Relaxed structures from a DFT study of SiH2(NMe2)2 adsorbed on bare C54-TiSi2(001)

They can include metastable forms and reference structures, such as a clean host or a free molecule. Learned potentials proposed many of the starting structures, and made any amorphous part.

A slab (C4H14N2Si65Ti32), relaxed in r2SCAN+rVV10 with the first 48 atoms held:
117
Lattice="12.5473 0 0 -1.763 12.492 0 0 0 27" pbc="T T F"
Si 4.962 0.254 5
Ti 2.242 0.781 5
Si 12.07 1.307 5
Si 9.447 1.816 5
Ti 6.727 2.342 5
Si 4.008 2.869 5
Si 1.384 3.377 5
Ti 11.212 3.904 5
Si 8.493 4.43 5
Si 5.869 4.939 5
Ti 3.15 5.465 5
Si 0.43 5.992 5
Si 10.354 6.5 5
Ti 7.635 7.027 5
Si 4.915 7.553 5
Si 2.292 8.062 5
Ti -0.428 8.588 5
Si 9.4 9.115 5
Si 6.776 9.623 5
Ti 4.057 10.15 5
Si 1.337 10.676 5
Si -1.286 11.184 5
Ti 8.542 11.711 5
Si 5.822 12.238 5
Ti 0 0 7.127
Si 9.828 0.527 7.127
Si 7.204 1.035 7.127
Ti 4.485 1.562 7.127
Si 1.765 2.088 7.127
Si 11.689 2.596 7.127
Ti 8.97 3.123 7.127
Si 6.25 3.65 7.127
Si 3.627 4.158 7.127
Ti 0.907 4.684 7.127
Si 10.735 5.211 7.127
Si 8.112 5.719 7.127
Ti 5.392 6.246 7.127
Si 2.673 6.773 7.127
Si 0.049 7.281 7.127
Ti 9.877 7.808 7.127
Si 7.157 8.334 7.127
Si 4.534 8.842 7.127
Ti 1.815 9.369 7.127
Si -0.905 9.896 7.127
Si 9.019 10.404 7.127
Ti 6.299 10.931 7.127
Si 3.58 11.457 7.127
Si 0.956 11.965 7.127
Ti 6.286 0.006 9.243
Ti 2.697 3.114 9.242
Ti 11.66 6.248 9.242
Si 0.893 8.324 9.246
Ti 8.071 9.363 9.241
Si 3.548 0.533 9.315
Si 0.939 1.025 9.292
Ti 10.772 1.56 9.32
Si 8.065 2.062 9.255
Si 5.427 2.543 9.288
Si -0.037 3.696 9.286
Si 9.879 4.192 9.258
Ti 7.18 4.687 9.338
Si 4.483 5.176 9.261
Si 1.852 5.67 9.288
Si 8.93 6.824 9.289
Si 6.296 7.311 9.256
Ti 3.595 7.809 9.323
Si 10.805 8.83 9.319
Si 5.342 9.95 9.285
Si 2.719 10.461 9.279
Si 9.866 11.395 9.276
Si 7.255 11.915 9.284
Ti 0.02 10.937 9.423
Si 11.346 0.111 11.338
Ti 8.62 0.751 11.382
Si 5.879 1.248 11.435
Si 3.086 1.871 11.411
Ti 0.376 2.384 11.378
Si 10.242 3.06 11.375
Si 7.708 3.178 11.378
Ti 5.004 3.855 11.39
Si -0.441 5.05 11.449
Ti 9.351 5.509 11.393
Si 6.645 6.195 11.383
Si 4.108 6.306 11.379
Ti 1.433 6.986 11.371
Si 11.239 7.458 11.434
Si 8.486 8.133 11.44
Ti 5.743 8.626 11.383
Si 3.045 9.265 11.355
Si 0.514 9.392 11.421
Si 7.598 10.579 11.422
Si 5.001 11.304 11.436
Si 2.265 4.306 11.458
Ti 10.297 10.091 11.577
Ti 2.309 11.762 11.581
Si -0.465 12.422 11.662
H 0.446 9.785 13.273
N 10.716 10.35 13.711
Si -0.057 11.211 13.669
N 1.854 11.675 13.724
H 3.072 1.212 14.028
H 9.837 12.259 14.001
H -1.07 8.397 14.056
H 2.507 9.684 14.053
H 4.758 0.835 14.419
H 8.772 10.892 14.381
C 9.803 11.257 14.433
C 3.732 0.458 14.459
C 10.783 9.108 14.504
C 2.606 10.673 14.501
H 3.671 10.93 14.53
H 9.798 8.634 14.558
H -0.194 11.568 15.127
H 3.446 0.313 15.509
H 11.119 9.331 15.527
H 2.229 10.633 15.532
H 10.1 11.328 15.487

A slab (C4H14N2Si65Ti32), relaxed in r2SCAN+rVV10 with the first 48 atoms held:
117
Lattice="12.5473 0 0 -1.763 12.492 0 0 0 27" pbc="T T F"
Si 4.962 0.254 5
Ti 2.242 0.781 5
Si 12.07 1.307 5
Si 9.447 1.816 5
Ti 6.727 2.342 5
Si 4.008 2.869 5
Si 1.384 3.377 5
Ti 11.212 3.904 5
Si 8.493 4.43 5
Si 5.869 4.939 5
Ti 3.15 5.465 5
Si 0.43 5.992 5
Si 10.354 6.5 5
Ti 7.635 7.027 5
Si 4.915 7.553 5
Si 2.292 8.062 5
Ti -0.428 8.588 5
Si 9.4 9.115 5
Si 6.776 9.623 5
Ti 4.057 10.15 5
Si 1.337 10.676 5
Si -1.286 11.184 5
Ti 8.542 11.711 5
Si 5.822 12.238 5
Ti 0 0 7.127
Si 9.828 0.527 7.127
Si 7.204 1.035 7.127
Ti 4.485 1.562 7.127
Si 1.765 2.088 7.127
Si 11.689 2.596 7.127
Ti 8.97 3.123 7.127
Si 6.25 3.65 7.127
Si 3.627 4.158 7.127
Ti 0.907 4.684 7.127
Si 10.735 5.211 7.127
Si 8.112 5.719 7.127
Ti 5.392 6.246 7.127
Si 2.673 6.773 7.127
Si 0.049 7.281 7.127
Ti 9.877 7.808 7.127
Si 7.157 8.334 7.127
Si 4.534 8.842 7.127
Ti 1.815 9.369 7.127
Si -0.905 9.896 7.127
Si 9.019 10.404 7.127
Ti 6.299 10.931 7.127
Si 3.58 11.457 7.127
Si 0.956 11.965 7.127
Ti 6.27 0.005 9.24
Ti 2.696 3.123 9.247
Ti -0.877 6.241 9.24
Si 3.538 0.57 9.29
Si 0.911 1.057 9.263
Ti 10.764 1.562 9.309
Si 8.045 2.076 9.254
Si 5.423 2.559 9.291
Si -0.031 3.687 9.29
Si 9.895 4.169 9.254
Ti 7.175 4.684 9.309
Si 4.481 5.189 9.263
Si 1.854 5.676 9.29
Si 8.945 6.797 9.268
Si 6.287 7.339 9.29
Ti 3.588 7.807 9.339
Si 0.887 8.311 9.259
Si 10.809 8.822 9.336
Ti 8.088 9.369 9.296
Si 5.367 9.916 9.335
Si 2.742 10.427 9.259
Ti 0.041 10.931 9.339
Si 9.889 11.399 9.29
Si 7.232 11.941 9.269
Si 11.245 0.103 11.362
Ti 8.572 0.774 11.375
Si 5.834 1.228 11.431
Ti 0.381 2.369 11.401
Si 10.237 3.017 11.374
Si 7.702 3.228 11.374
Ti 5.011 3.877 11.402
Si -0.442 5.017 11.431
Ti 9.368 5.471 11.375
Si 6.693 6.143 11.363
Si 4.127 6.315 11.386
Ti 1.414 6.99 11.388
Si 11.2 7.419 11.432
Si 8.553 8.043 11.423
Si 3.106 9.307 11.38
Si 0.523 9.43 11.38
Si 7.627 10.693 11.429
Si 4.977 11.317 11.431
Ti 2.215 11.748 11.388
Si -0.498 12.424 11.386
Si 3.143 1.925 11.455
Si 2.249 4.321 11.455
Ti 5.89 8.661 11.623
Ti 10.285 10.076 11.624
N 6.148 8.728 13.742
Si 8.091 9.373 13.655
N 10.032 10.014 13.745
H 6.737 6.713 14.043
H 9.441 12.028 14.043
H 10.765 8.049 14.055
H 5.418 10.694 14.051
H 5.041 7.05 14.43
H -0.625 9.336 14.438
H 4.259 9.409 14.434
H -1.409 11.695 14.425
C 6.06 7.453 14.47
H 8.489 8.174 14.46
C 10.865 9.047 14.479
C 5.316 9.696 14.475
H 7.693 10.558 14.478
C 10.121 11.291 14.47
H 6.336 7.598 15.523
H 10.557 9.003 15.531
H 5.623 9.741 15.528
H 9.848 11.148 15.524

A slab (C4H14N2Si65Ti32), relaxed in rev-vdW-DF2 with the first 48 atoms held:
117
Lattice="12.6175 0 0 -1.7729 12.5619 0 0 0 27.1512" pbc="T T F"
Si 4.99 0.255 5.028
Ti 2.255 0.785 5.028
Si 12.138 1.314 5.028
Si 9.5 1.826 5.028
Ti 6.765 2.355 5.028
Si 4.03 2.885 5.028
Si 1.392 3.396 5.028
Ti 11.275 3.926 5.028
Si 8.541 4.455 5.028
Si 5.902 4.967 5.028
Ti 3.168 5.496 5.028
Si 0.432 6.026 5.028
Si 10.412 6.536 5.028
Ti 7.678 7.066 5.028
Si 4.942 7.595 5.028
Si 2.305 8.107 5.028
Ti -0.43 8.636 5.028
Si 9.453 9.166 5.028
Si 6.814 9.677 5.028
Ti 4.08 10.207 5.028
Si 1.344 10.736 5.028
Si -1.293 11.247 5.028
Ti 8.59 11.777 5.028
Si 5.855 12.306 5.028
Ti 0 0 7.167
Si 9.883 0.53 7.167
Si 7.244 1.041 7.167
Ti 4.51 1.571 7.167
Si 1.775 2.1 7.167
Si 11.755 2.611 7.167
Ti 9.02 3.141 7.167
Si 6.285 3.67 7.167
Si 3.647 4.181 7.167
Ti 0.912 4.71 7.167
Si 10.795 5.24 7.167
Si 8.157 5.751 7.167
Ti 5.422 6.281 7.167
Si 2.688 6.811 7.167
Si 0.049 7.322 7.167
Ti 9.932 7.852 7.167
Si 7.197 8.381 7.167
Si 4.559 8.892 7.167
Ti 1.825 9.421 7.167
Si -0.91 9.951 7.167
Si 9.069 10.462 7.167
Ti 6.334 10.992 7.167
Si 3.6 11.521 7.167
Si 0.961 12.032 7.167
Ti 6.32 0.006 9.3
Si 0.933 1.033 9.333
Si 8.111 2.083 9.308
Si 5.446 2.566 9.336
Ti 2.711 3.135 9.298
Si -0.031 3.712 9.331
Si 9.93 4.207 9.313
Si 4.512 5.215 9.314
Si 1.854 5.707 9.333
Ti 11.726 6.281 9.298
Si 8.99 6.854 9.337
Si 6.33 7.344 9.31
Si 0.909 8.368 9.289
Ti 8.116 9.417 9.298
Si 5.38 9.999 9.332
Si 2.73 10.509 9.337
Si 9.924 11.469 9.334
Si 7.287 11.99 9.331
Si 3.578 0.528 9.363
Ti 10.829 1.57 9.362
Ti 7.219 4.714 9.38
Ti 3.618 7.853 9.365
Si 10.857 8.885 9.371
Ti 0.019 11.001 9.465
Si 11.393 0.139 11.409
Ti 8.642 0.761 11.436
Ti 0.387 2.387 11.427
Si 10.304 3.046 11.444
Si 7.735 3.221 11.445
Ti 5.01 3.887 11.443
Ti 9.422 5.53 11.446
Si 4.125 6.374 11.445
Ti 1.433 7.034 11.422
Ti 5.802 8.67 11.437
Si 3.084 9.295 11.427
Si 5.874 1.282 11.491
Si 3.108 1.853 11.458
Si 2.249 4.362 11.512
Si -0.414 5.051 11.504
Si 6.694 6.203 11.45
Si 11.289 7.516 11.491
Si 8.565 8.157 11.496
Si 0.518 9.454 11.457
Si 7.642 10.676 11.479
Si 5.034 11.331 11.49
Ti 10.353 10.16 11.634
Ti 2.323 11.819 11.635
Si -0.467 12.466 11.713
H 0.447 9.84 13.421
Si -0.06 11.272 13.741
N 10.742 10.425 13.775
N 1.874 11.772 13.783
H 3.078 1.245 14.065
H -1.128 8.456 14.119
H 2.541 9.776 14.122
H 9.885 12.357 14.052
H 8.791 10.998 14.44
C 3.75 0.495 14.508
H 4.78 0.888 14.469
C 9.836 11.349 14.491
H 9.797 8.707 14.619
C 10.794 9.178 14.569
C 2.64 10.778 14.564
H 3.713 11.04 14.585
H -0.208 11.666 15.197
H 3.461 0.359 15.567
H 11.13 9.395 15.602
H 2.27 10.742 15.607
H 10.132 11.425 15.555

A slab (C4H14N2Si65Ti32), relaxed in vdW-DF2 with the first 48 atoms held:
117
Lattice="12.8861 0 0 -1.8106 12.8293 0 0 0 27.729" pbc="T T F"
Si 5.096 0.261 5.135
Ti 2.303 0.802 5.135
Si 12.396 1.342 5.135
Si 9.702 1.865 5.135
Ti 6.909 2.405 5.135
Si 4.116 2.946 5.135
Si 1.421 3.468 5.135
Ti 11.515 4.009 5.135
Si 8.722 4.55 5.135
Si 6.028 5.072 5.135
Ti 3.235 5.613 5.135
Si 0.442 6.154 5.135
Si 10.634 6.676 5.135
Ti 7.841 7.217 5.135
Si 5.048 7.757 5.135
Si 2.354 8.28 5.135
Ti -0.44 8.82 5.135
Si 9.654 9.361 5.135
Si 6.959 9.883 5.135
Ti 4.166 10.424 5.135
Si 1.373 10.964 5.135
Si -1.321 11.486 5.135
Ti 8.773 12.027 5.135
Si 5.979 12.568 5.135
Ti 0 0 7.319
Si 10.093 0.541 7.319
Si 7.399 1.063 7.319
Ti 4.606 1.604 7.319
Si 1.813 2.144 7.319
Si 12.005 2.666 7.319
Ti 9.212 3.207 7.319
Si 6.419 3.749 7.319
Si 3.725 4.27 7.319
Ti 0.931 4.811 7.319
Si 11.025 5.352 7.319
Si 8.331 5.873 7.319
Ti 5.538 6.415 7.319
Si 2.745 6.956 7.319
Si 0.05 7.478 7.319
Ti 10.144 8.019 7.319
Si 7.35 8.559 7.319
Si 4.656 9.081 7.319
Ti 1.864 9.622 7.319
Si -0.929 10.163 7.319
Si 9.262 10.685 7.319
Ti 6.469 11.226 7.319
Si 3.677 11.766 7.319
Si 0.982 12.288 7.319
Si 0.991 1.061 9.422
Si 3.715 0.468 9.507
Ti 11.085 1.573 9.54
Si 8.288 2.183 9.494
Si 5.507 2.646 9.475
Ti 2.782 3.211 9.534
Si -0.045 3.79 9.532
Si 10.227 4.175 9.504
Ti 7.368 4.811 9.511
Si 1.861 5.875 9.456
Si 9.355 6.917 9.5
Si 6.382 7.506 9.458
Si 1.008 8.587 9.473
Si 10.909 9.183 9.524
Si 5.508 10.171 9.462
Si 10.061 11.74 9.539
Si 7.492 12.225 9.54
Ti 4.668 12.819 9.512
Si 4.653 5.417 9.555
Ti -0.891 6.414 9.617
Ti 3.695 8.018 9.551
Ti 8.27 9.601 9.605
Si 2.75 10.701 9.584
Ti 0.009 11.289 9.623
Si 7.809 7.041 11.349
Si -0.476 8.963 11.346
Ti 0.685 2.407 11.537
Si 12.089 0.241 11.607
Ti 8.523 0.751 11.563
Si 5.925 1.482 11.629
Si 3.322 1.696 11.585
Ti 4.97 3.931 11.598
Si 2.427 4.851 11.616
Ti 9.782 5.463 11.618
Ti 1.437 7.206 11.595
Ti 5.921 8.828 11.614
Si 5.072 11.247 11.605
Si 10.14 2.856 11.743
Si 7.687 3.373 11.651
Si 4.42 6.54 11.745
Si 2.935 9.457 11.665
Si 7.555 11.134 11.848
Si -0.048 4.876 11.862
Ti 2.545 12.094 11.901
Ti 10.482 10.552 12.022
Si -0.158 12.658 12.024
Si 11.785 6.86 12.498
Si 8.416 9.083 12.528
H 0.585 10.136 14.088
Si 0.158 11.553 14.128
N 2.188 12.103 14.11
N 11.044 10.888 14.16
H 12.131 0.063 14.401
H 3.48 1.335 14.38
H 11.572 8.847 14.545
H 2.877 10.113 14.48
H 5.172 0.96 14.749
C 4.143 0.587 14.815
C 2.989 11.112 14.898
H 4.053 11.377 14.892
H 9.153 11.64 14.857
C 10.213 11.915 14.871
C 11.021 9.658 15.018
H 9.993 9.324 15.188
H -0.003 12.143 15.492
H 3.882 0.479 15.875
H 2.649 11.092 15.943
H 10.534 12.001 15.917
H 11.483 9.866 15.993

A slab (C4H14N2Si65Ti32), relaxed in optB88-vdW with the first 48 atoms held:
117
Lattice="12.6778 0 0 -1.7814 12.6219 0 0 0 27.2808" pbc="T T F"
Si 5.014 0.257 5.052
Ti 2.265 0.789 5.052
Si 12.195 1.321 5.052
Si 9.545 1.835 5.052
Ti 6.797 2.366 5.052
Si 4.05 2.899 5.052
Si 1.398 3.412 5.052
Ti 11.329 3.945 5.052
Si 8.581 4.476 5.052
Si 5.93 4.99 5.052
Ti 3.183 5.522 5.052
Si 0.434 6.054 5.052
Si 10.462 6.568 5.052
Ti 7.714 7.1 5.052
Si 4.966 7.632 5.052
Si 2.316 8.146 5.052
Ti -0.433 8.677 5.052
Si 9.498 9.21 5.052
Si 6.847 9.723 5.052
Ti 4.099 10.256 5.052
Si 1.351 10.787 5.052
Si -1.299 11.3 5.052
Ti 8.631 11.833 5.052
Si 5.883 12.365 5.052
Ti 0 0 7.201
Si 9.93 0.532 7.201
Si 7.279 1.046 7.201
Ti 4.532 1.578 7.201
Si 1.783 2.11 7.201
Si 11.811 2.623 7.201
Ti 9.063 3.156 7.201
Si 6.315 3.688 7.201
Si 3.665 4.201 7.201
Ti 0.916 4.733 7.201
Si 10.847 5.265 7.201
Si 8.196 5.779 7.201
Ti 5.448 6.311 7.201
Si 2.701 6.843 7.201
Si 0.049 7.357 7.201
Ti 9.98 7.889 7.201
Si 7.231 8.421 7.201
Si 4.581 8.934 7.201
Ti 1.834 9.466 7.201
Si -0.914 9.999 7.201
Si 9.113 10.512 7.201
Ti 6.364 11.045 7.201
Si 3.617 11.576 7.201
Si 0.966 12.089 7.201
Ti 6.351 0.006 9.33
Si 8.158 2.089 9.346
Ti 2.725 3.148 9.33
Ti 11.779 6.312 9.33
Si 6.349 7.384 9.349
Si 0.914 8.408 9.323
Ti 8.151 9.463 9.327
Si 3.591 0.533 9.41
Si 0.939 1.038 9.369
Ti 10.883 1.579 9.419
Si 5.474 2.563 9.378
Si -0.032 3.741 9.374
Si 9.972 4.234 9.352
Ti 7.254 4.737 9.437
Si 4.54 5.234 9.354
Si 1.863 5.723 9.379
Si 9.028 6.902 9.38
Ti 3.632 7.89 9.419
Si 10.906 8.924 9.42
Si 5.4 10.062 9.375
Si 2.734 10.571 9.379
Si 9.976 11.511 9.372
Si 7.328 12.031 9.375
Ti 0.016 11.056 9.511
Si 11.477 0.11 11.444
Ti 8.72 0.761 11.462
Si 3.109 1.879 11.512
Ti 0.374 2.4 11.457
Si 10.341 3.11 11.501
Si 7.783 3.198 11.496
Ti 5.047 3.888 11.474
Ti 9.447 5.573 11.476
Si 6.71 6.271 11.502
Si 4.15 6.359 11.499
Ti 1.453 7.066 11.455
Ti 5.792 8.718 11.464
Si 3.074 9.37 11.47
Si 0.512 9.472 11.488
Si 5.936 1.252 11.559
Si 2.271 4.337 11.584
Si -0.416 5.102 11.567
Si 11.345 7.521 11.551
Si 8.573 8.241 11.566
Si 7.667 10.674 11.55
Si 5.066 11.447 11.565
Ti 10.4 10.204 11.69
Ti 2.339 11.889 11.692
Si -0.47 12.549 11.79
H 0.446 9.922 13.537
N 10.79 10.496 13.834
Si -0.059 11.341 13.815
N 1.88 11.859 13.846
H 3.098 1.274 14.128
H 9.917 12.42 14.109
H -1.145 8.527 14.184
H 2.559 9.868 14.188
H 4.796 0.916 14.527
H 8.834 11.059 14.493
C 9.873 11.416 14.547
C 3.769 0.526 14.569
C 10.839 9.246 14.63
C 2.655 10.867 14.627
H 3.723 11.135 14.645
H 9.845 8.779 14.679
H -0.216 11.751 15.258
H 3.484 0.392 15.626
H 10.164 11.493 15.608
H 11.173 9.462 15.66
H 2.289 10.83 15.668

The free adsorbate (C4H14N2Si), relaxed in optB88-vdW:
21
C4H14N2Si
Si -0.703 0.205 -0.853
H -1.863 -0.649 -1.246
H -0.632 1.376 -1.777
C 0.607 -2.157 -1.594
N 0.627 -0.887 -0.891
C 1.958 -0.469 -0.483
H -0.421 -2.435 -1.848
H 1.193 -2.124 -2.53
H 1.034 -2.956 -0.966
H 2.635 -0.341 -1.346
H 1.904 0.482 0.058
H 2.415 -1.215 0.188
C -0.773 0.125 1.917
N -0.78 0.931 0.707
C -1.154 2.315 0.934
H -1.768 0.086 2.394
H -0.46 -0.9 1.685
H -0.065 0.535 2.657
H -1.11 2.879 -0.003
H -0.468 2.791 1.654
H -2.176 2.408 1.342
